Relaxed structures from a DFT study of a regular Ge-Ge bond near the interface of nitrided GeO2 on Ge(001)

They can include metastable forms and reference structures, such as a clean host or a free molecule. Learned potentials proposed many of the starting structures, and made any amorphous part.

A reaction's end (Ge125H6N8O56), relaxed in HSE06:
195
Lattice="11.3532 0 0 0 11.3532 0 0.4159 -0.037 28.0251" pbc="T T T"
O 0.17 6.22 0.234
O 5.636 11.347 0.206
O 5.66 5.454 0.259
Ge 6.976 6.525 0.8
Ge 4.566 10.041 0.781
Ge 1.188 0.93 0.867
Ge 4.474 4.382 1.044
Ge 10.656 10.581 0.98
Ge 9.57 3.563 1.097
Ge 1.523 7.09 1.06
Ge 7.709 1.939 1.211
Ge 5.908 8.433 2.073
Ge 0.178 2.714 2.242
Ge 2.974 11.263 2.233
Ge 8.797 0.067 2.323
Ge 8.645 5.525 2.275
Ge 0.175 8.685 2.285
Ge 5.823 2.847 2.41
Ge 2.954 5.668 2.411
Ge 10.078 7.1 3.573
Ge 7.324 9.863 3.555
Ge 4.382 1.345 3.672
Ge 1.545 4.166 3.693
Ge 4.458 7.142 3.67
Ge 10.152 1.419 3.83
Ge 7.232 4.266 3.836
Ge 1.634 9.918 3.792
Ge 0.133 5.657 5.038
Ge 5.869 11.271 5.018
Ge 2.981 2.773 5.114
Ge 8.684 8.48 5.062
Ge 8.689 2.834 5.184
Ge 5.824 5.727 5.158
Ge 3.053 8.493 5.151
Ge 0.207 11.338 5.189
Ge 7.257 1.351 6.496
Ge 4.399 4.237 6.506
Ge 10.102 4.281 6.546
Ge 1.592 7.032 6.489
Ge 7.266 7.125 6.549
Ge 4.469 9.921 6.535
Ge 10.109 9.889 6.519
Ge 1.592 1.404 6.597
Ge 5.834 2.799 7.89
Ge 2.992 5.636 7.949
Ge 8.685 5.695 7.94
Ge 0.185 8.462 7.907
Ge 3.033 11.323 7.948
Ge 8.687 11.319 7.933
Ge 0.159 2.846 7.968
Ge 5.851 8.513 7.983
Ge 4.431 1.4 9.342
Ge 7.245 4.249 9.296
Ge 1.612 9.87 9.337
Ge 10.082 1.412 9.378
Ge 1.585 4.235 9.39
Ge 4.413 7.068 9.382
Ge 10.118 7.089 9.354
Ge 7.282 9.928 9.376
Ge 0.183 11.29 10.726
Ge 5.849 0 10.753
Ge 3.013 2.793 10.766
Ge 8.634 2.88 10.756
Ge 5.853 5.632 10.766
Ge 0.174 5.682 10.773
Ge 3.003 8.483 10.828
Ge 8.699 8.498 10.765
Ge 1.612 1.325 12.149
Ge 7.188 1.476 12.163
Ge 4.434 4.201 12.181
Ge 10.057 4.32 12.168
Ge 7.286 7.071 12.171
Ge 4.48 9.926 12.2
Ge 10.127 9.892 12.177
Ge 1.568 7.052 12.252
Ge 8.668 0.054 13.435
Ge 11.464 2.779 13.409
Ge 3.033 5.584 13.595
Ge 5.902 8.482 13.604
Ge 3.076 11.33 13.633
Ge 5.762 2.801 13.705
Ge 8.688 5.754 13.683
Ge 11.468 8.453 13.68
Ge 1.514 4.088 14.846
Ge 10.042 1.447 14.862
Ge 7.34 10.027 14.906
Ge 7.276 4.239 14.998
Ge 4.465 7.038 14.982
Ge 1.64 9.882 14.974
Ge 4.365 1.37 15.244
Ge 9.978 7.207 15.286
Ge 11.556 0.071 16.148
Ge 0.333 5.695 16.216
Ge 8.721 2.858 16.343
Ge 2.759 8.129 16.319
Ge 6.015 5.788 16.4
Ge 2.501 2.539 16.505
O 1.678 6.771 16.525
Ge 9.034 9.264 16.508
Ge 5.959 11.273 16.49
O 7.212 7.022 16.909
N 1.217 1.307 17.179
H 9.651 3.698 17.212
N 10.452 10.291 17.164
O 4.96 10.175 17.466
O 11.529 4.765 17.742
Ge 7.221 1.59 17.768
O 5.346 5.248 17.945
O 5.692 2.48 18.027
N 2.935 3.603 18.005
O 3.175 8.228 18.023
N 8.069 9.39 18.118
Ge 7.307 7.78 18.499
Ge 4.674 3.772 18.585
Ge 4.528 9.028 18.712
Ge 1.538 0.633 18.826
Ge 1.526 4.449 18.829
Ge 11.088 9.615 18.764
O 1.361 10.242 18.779
O 11.184 7.879 18.873
O 5.726 7.868 19.18
O 3.188 0.939 19.271
N 8.17 1.13 19.317
O 8.347 6.834 19.485
Ge 8.421 10.626 19.486
O 1.846 5.982 19.587
O 8.521 4.024 19.827
O 10.032 10.208 20.033
O 0.431 0.945 20.127
O 0.889 3.587 20.193
Ge 0.457 6.872 20.165
O 4.119 9.714 20.246
O 4.807 3.78 20.33
Ge 3.892 0.019 20.582
Ge 8.432 2.444 20.626
Ge 8.834 5.59 20.564
O 7.241 10.128 20.652
O 5.374 0.879 20.826
O 10.538 5.857 20.823
Ge 11.61 2.318 21.165
Ge 5.373 2.526 21.414
O 1.109 7.852 21.435
O 9.91 2.365 21.576
O 7.083 2.671 21.766
O 2.875 0.105 21.978
O 7.952 5.697 22.075
Ge 7.339 9.995 22.382
O 1.222 2.274 22.634
O 8.236 8.497 22.58
O 4.187 2.572 22.718
Ge 2.775 1.537 22.97
O 5.725 7.397 22.975
H 5.958 10.056 22.987
O 8.381 11.257 23.044
Ge 7.44 7.04 23.063
Ge 1.477 7.442 23.077
O 1.565 5.676 23.314
O 3.028 8.138 23.491
O 11.529 8.276 23.903
Ge 4.453 7.375 24.161
O 4.142 5.678 24.434
O 2.926 0.921 24.579
Ge 2.508 5.152 24.727
O 7.748 6.779 24.736
Ge 8.627 -0.019 24.773
H 7.515 4.007 24.852
O 9.474 1.444 25.204
Ge 11.096 9.348 25.198
O 9.416 9.835 25.244
O 0.481 10.935 25.179
O 2.651 3.503 25.284
N 8.326 4.134 25.436
H 5.446 4.51 25.541
O 7.002 11.314 25.471
O 10.42 5.931 25.676
O 4.877 8.165 25.666
Ge 2.037 0.041 25.794
Ge 8.68 5.84 25.849
O 1.863 6.266 25.891
H 5.85 4.167 26.061
O 2.688 9.827 26.139
O 4.959 1.758 26.229
Ge 8.956 2.711 26.318
Ge 3.419 2.547 26.594
Ge 11.679 6.66 26.598
O 11.432 8.398 26.633
Ge 6.38 0.916 26.805
Ge 3.906 8.874 26.952
N 2.193 1.262 27.139
O 10.222 3.394 27.334
N 7.734 1.931 27.423
O 8.361 6.67 27.36
H 10.486 10.261 27.633
O 3.725 3.652 27.911
O 3.107 7.626 27.894

A reaction's end (Ge125H6N8O56), relaxed in HSE06:
195
Lattice="11.3532 0 0 0 11.3532 0 0.4159 -0.037 28.0251" pbc="T T T"
O 5.47 0.044 0.171
O 5.643 5.421 0.266
O 0.048 6.769 0.388
Ge 10.378 4.021 0.63
Ge 6.926 6.564 0.768
Ge 4.526 10.043 0.838
Ge 1.196 0.916 0.92
Ge 10.682 10.577 1.032
Ge 4.424 4.394 1.055
Ge 7.509 1.778 1.205
Ge 1.583 7.277 1.17
H 8.542 2.904 1.448
Ge 8.781 5.494 2.032
Ge 5.881 8.42 2.118
Ge 8.769 0.026 2.316
Ge 0.167 2.682 2.291
Ge 2.965 11.259 2.298
Ge 5.734 2.831 2.421
Ge 2.919 5.68 2.429
Ge 0.217 8.784 2.444
Ge 10.089 7.079 3.53
Ge 7.316 9.841 3.579
Ge 4.354 1.348 3.733
Ge 1.547 4.142 3.719
Ge 7.304 4.276 3.675
Ge 4.428 7.141 3.699
Ge 10.094 1.419 3.817
Ge 1.66 9.991 3.925
Ge 0.131 5.653 5.033
Ge 5.873 11.271 5.036
Ge 5.888 5.718 5.082
Ge 8.699 8.453 5.053
Ge 0.182 0.051 5.232
Ge 2.98 2.787 5.164
Ge 8.669 2.865 5.152
Ge 3.064 8.498 5.209
Ge 7.261 1.37 6.489
Ge 4.452 4.25 6.482
Ge 10.098 4.283 6.538
Ge 1.583 7.026 6.499
Ge 7.271 7.114 6.537
Ge 10.112 9.888 6.514
Ge 1.58 1.437 6.643
Ge 4.486 9.927 6.567
Ge 5.844 2.803 7.895
Ge 3.02 5.638 7.931
Ge 8.686 5.693 7.937
Ge 0.185 8.466 7.912
Ge 8.691 11.325 7.924
Ge 0.146 2.871 7.994
Ge 5.868 8.505 7.99
Ge 3.03 11.328 7.96
Ge 4.434 1.405 9.344
Ge 7.255 4.248 9.3
Ge 1.616 9.868 9.343
Ge 10.083 1.41 9.383
Ge 1.602 4.249 9.387
Ge 4.421 7.067 9.383
Ge 10.117 7.09 9.352
Ge 7.295 9.932 9.374
Ge 5.854 -0.001 10.749
Ge 0.188 11.29 10.73
Ge 3.016 2.795 10.768
Ge 8.638 2.877 10.76
Ge 5.859 5.629 10.766
Ge 0.183 5.69 10.767
Ge 3.011 8.482 10.827
Ge 8.707 8.502 10.767
Ge 1.618 1.326 12.152
Ge 7.192 1.474 12.162
Ge 4.441 4.198 12.18
Ge 10.069 4.318 12.162
Ge 1.571 7.054 12.249
Ge 7.29 7.073 12.168
Ge 4.487 9.924 12.197
Ge 10.135 9.892 12.182
Ge 8.673 0.054 13.434
Ge 11.47 2.778 13.412
Ge 3.032 5.58 13.584
Ge 5.904 8.477 13.604
Ge 3.084 11.325 13.631
Ge 5.767 2.795 13.703
Ge 8.694 5.75 13.673
Ge 11.481 8.452 13.681
Ge 1.527 4.082 14.846
Ge 10.048 1.444 14.864
Ge 7.351 10.018 14.9
Ge 7.281 4.234 14.99
Ge 4.458 7.028 14.971
Ge 1.654 9.877 14.979
Ge 4.379 1.356 15.244
Ge 9.993 7.192 15.273
Ge 11.567 0.065 16.146
Ge 0.349 5.691 16.214
Ge 8.727 2.861 16.34
Ge 2.773 8.125 16.33
Ge 6.001 5.774 16.384
Ge 2.513 2.524 16.5
O 1.671 6.786 16.548
Ge 9.057 9.247 16.484
Ge 5.978 11.263 16.494
O 7.171 7.042 16.863
N 1.23 1.295 17.18
H 9.655 3.705 17.205
N 10.466 10.28 17.157
O 4.989 10.176 17.492
O 11.532 4.755 17.734
Ge 7.23 1.593 17.764
O 5.345 5.231 17.937
N 2.933 3.576 18.009
O 3.215 8.216 18.028
O 5.698 2.466 18.05
N 8.093 9.364 18.085
Ge 7.326 7.759 18.467
Ge 4.671 3.76 18.59
Ge 4.565 9.015 18.727
Ge 1.557 0.616 18.824
Ge 1.519 4.418 18.825
Ge 11.093 9.608 18.762
O 1.369 10.228 18.775
O 11.223 7.877 18.887
O 5.763 7.849 19.195
O 3.203 0.921 19.285
N 8.187 1.121 19.302
O 8.408 6.752 19.343
Ge 8.417 10.615 19.445
O 1.874 5.945 19.576
O 8.618 3.993 19.808
O 10.018 10.193 20.024
O 0.457 0.919 20.133
O 0.829 3.583 20.181
Ge 0.515 6.87 20.166
O 4.773 3.764 20.337
O 4.131 9.696 20.26
Ge 8.885 5.582 20.51
O 7.154 10.11 20.518
Ge 3.901 0.003 20.6
Ge 8.451 2.427 20.62
O 5.379 0.868 20.859
O 10.567 5.912 20.852
Ge 11.613 2.293 21.165
Ge 5.375 2.526 21.421
O 1.26 7.827 21.405
O 9.915 2.302 21.591
O 7.087 2.706 21.725
O 2.893 0.085 22.006
O 7.94 5.708 21.973
Ge 7.169 9.976 22.249
O 8.148 8.534 22.441
O 1.237 2.265 22.626
O 4.196 2.562 22.737
H 5.771 9.915 22.815
O 8.093 -0.022 22.899
Ge 2.785 1.526 22.986
Ge 7.576 7.024 23.052
Ge 1.566 7.492 23.074
O 5.848 7.187 23.236
O 1.589 5.742 23.413
O 3.147 8.097 23.525
O 11.613 8.431 23.772
Ge 4.506 7.323 24.318
O 8.44 6.846 24.529
Ge 8.424 0.092 24.61
O 2.905 0.925 24.61
O 4.118 5.679 24.757
Ge 2.447 5.195 24.867
O 9.167 1.619 25.008
Ge 10.99 9.459 25.025
O 9.332 9.99 24.979
O 0.424 11.014 25.201
O 2.524 3.519 25.339
O 6.841 11.3 25.397
O 4.909 8.248 25.743
Ge 1.998 0.047 25.821
H 7.003 4.148 25.923
N 8.009 4.238 25.864
Ge 8.604 5.924 25.973
O 1.722 6.274 26.024
O 4.954 1.936 26.185
O 10.319 5.685 26.238
O 2.605 9.807 26.173
Ge 8.824 2.695 26.371
O 11.112 8.44 26.431
Ge 3.361 2.575 26.612
Ge 6.259 0.907 26.744
Ge 11.571 6.789 26.696
Ge 3.88 8.925 27
N 2.212 1.239 27.185
O 7.959 6.994 27.203
O 10.255 2.888 27.335
N 7.651 1.807 27.417
H 10.608 10.104 27.693
O 3.667 3.707 27.906
O 3.134 7.621 27.905
H 0.665 4.55 27.95
